Relaxed structures: Fm-3m Pt(110) on P4/mcc TaTe4(110)

6 cells of Pt(110) on 1 of TaTe4(110), with [1-1-1] along [001]; the film is strained by +0.7% and −3.9% in the plane and +3.1% along its normal. The learned potential PET-MAD placed the film on the substrate, for up to three pairs of terminations. DFT then relaxed up to 6 Å on each side of the interface, with the rest of the substrate held and the rest of the film rigid, and the same atoms of each slab alone.

The interface (Pt54Ta6Te24), relaxed in r2SCAN+rVV10:
84
Lattice="6.8657 0 0 0 9.2654 0 0 0 40.32" pbc="T T F"
Te 3.433 0.589 7.093
Te 6.863 8.676 7.101
Te 0 1.976 8.075
Te 3.429 7.295 8.08
Ta 5.152 -0.001 9.317
Ta 1.718 9.264 9.317
Te 3.433 2.22 10.008
Te 0.001 7.04 10.012
Te 6.862 0.847 11.485
Te 3.431 5.53 11.549
Te 3.432 8.413 11.486
Te 6.864 3.736 11.551
Te 3.433 2.474 12.91
Te 0 6.792 12.91
Ta 1.716 4.633 13.755
Ta 5.149 4.633 13.755
Te 0 2.474 14.6
Te 3.433 6.792 14.6
Te 3.432 3.743 15.893
Te 6.861 5.501 15.904
Te 3.401 0.779 16.235
Te 0.001 8.46 16.238
Te 3.396 7.023 17.543
Te 0.003 2.152 17.657
Ta 1.712 9.226 18.422
Ta 5.114 9.257 18.371
Te 3.372 2.142 19.369
Te 6.855 7.161 19.42
Te 3.509 8.065 20.342
Te 6.499 1.099 20.695
Pt 1.882 0.19 21.767
Pt 4.057 1.798 21.861
Pt 6.457 3.33 21.93
Pt 6.485 7.847 21.908
Pt 1.855 4.81 22.036
Pt 4.147 6.289 21.987
Pt 1.847 2.489 23.338
Pt 4.134 4.04 23.312
Pt 6.445 5.564 23.285
Pt 4.109 8.681 23.325
Pt 6.411 0.949 23.404
Pt 1.844 7.122 23.368
Pt 1.836 0.172 24.761
Pt 4.104 1.716 24.75
Pt 6.402 3.28 24.801
Pt 1.841 4.806 24.842
Pt 4.142 6.337 24.796
Pt 6.422 7.888 24.757
Pt 6.407 0.95 26.213
Pt 1.834 2.477 26.215
Pt 4.134 4.017 26.208
Pt 6.413 5.597 26.206
Pt 1.847 7.141 26.231
Pt 4.135 8.663 26.198
Pt 1.844 0.177 27.653
Pt 4.132 1.721 27.653
Pt 6.421 3.266 27.653
Pt 1.844 4.81 27.653
Pt 4.132 6.354 27.653
Pt 6.421 7.898 27.653
Pt 6.421 0.949 29.064
Pt 1.844 2.493 29.064
Pt 4.132 4.037 29.064
Pt 6.421 5.582 29.064
Pt 1.844 7.126 29.064
Pt 4.132 8.67 29.064
Pt 1.845 0.176 30.506
Pt 4.134 1.721 30.506
Pt 6.422 3.265 30.506
Pt 1.845 4.809 30.506
Pt 4.134 6.353 30.506
Pt 6.422 7.898 30.506
Pt 6.424 0.947 32.002
Pt 1.847 2.491 32.002
Pt 4.136 4.036 32.002
Pt 6.424 5.58 32.002
Pt 1.847 7.124 32.002
Pt 4.136 8.668 32.002
Pt 1.847 0.175 33.268
Pt 4.136 1.719 33.268
Pt 6.424 3.263 33.268
Pt 1.847 4.807 33.268
Pt 4.136 6.352 33.268
Pt 6.424 7.896 33.268

The strained slab of Fm-3m Pt(110) alone (Pt54), relaxed in r2SCAN+rVV10:
54
Lattice="6.8657 0 0 0 9.2654 0 0 0 25.6" pbc="T T F"
Pt 1.852 0.17 7.206
Pt 4.14 1.714 7.206
Pt 6.429 3.258 7.206
Pt 1.852 4.802 7.206
Pt 4.14 6.347 7.206
Pt 6.429 7.891 7.206
Pt 6.428 0.942 8.457
Pt 1.85 2.486 8.457
Pt 4.139 4.03 8.457
Pt 6.428 5.575 8.457
Pt 1.85 7.119 8.457
Pt 4.139 8.663 8.457
Pt 1.849 0.17 9.966
Pt 4.137 1.714 9.966
Pt 6.426 3.258 9.966
Pt 1.849 4.803 9.966
Pt 4.137 6.347 9.966
Pt 6.426 7.891 9.966
Pt 6.426 0.942 11.368
Pt 1.848 2.486 11.368
Pt 4.137 4.03 11.368
Pt 6.426 5.575 11.368
Pt 1.848 7.119 11.368
Pt 4.137 8.663 11.368
Pt 1.849 0.17 12.805
Pt 4.138 1.715 12.805
Pt 6.426 3.259 12.805
Pt 1.849 4.803 12.805
Pt 4.138 6.347 12.805
Pt 6.426 7.892 12.805
Pt 6.426 0.942 14.216
Pt 1.849 2.486 14.216
Pt 4.137 4.031 14.216
Pt 6.426 5.575 14.216
Pt 1.849 7.119 14.216
Pt 4.137 8.663 14.216
Pt 1.85 0.17 15.658
Pt 4.139 1.714 15.658
Pt 6.427 3.258 15.658
Pt 1.85 4.802 15.658
Pt 4.139 6.347 15.658
Pt 6.427 7.891 15.658
Pt 6.429 0.94 17.155
Pt 1.852 2.485 17.155
Pt 4.141 4.029 17.155
Pt 6.429 5.573 17.155
Pt 1.852 7.117 17.155
Pt 4.141 8.662 17.155
Pt 1.852 0.168 18.421
Pt 4.141 1.712 18.421
Pt 6.43 3.256 18.421
Pt 1.852 4.801 18.421
Pt 4.141 6.345 18.421
Pt 6.43 7.889 18.421
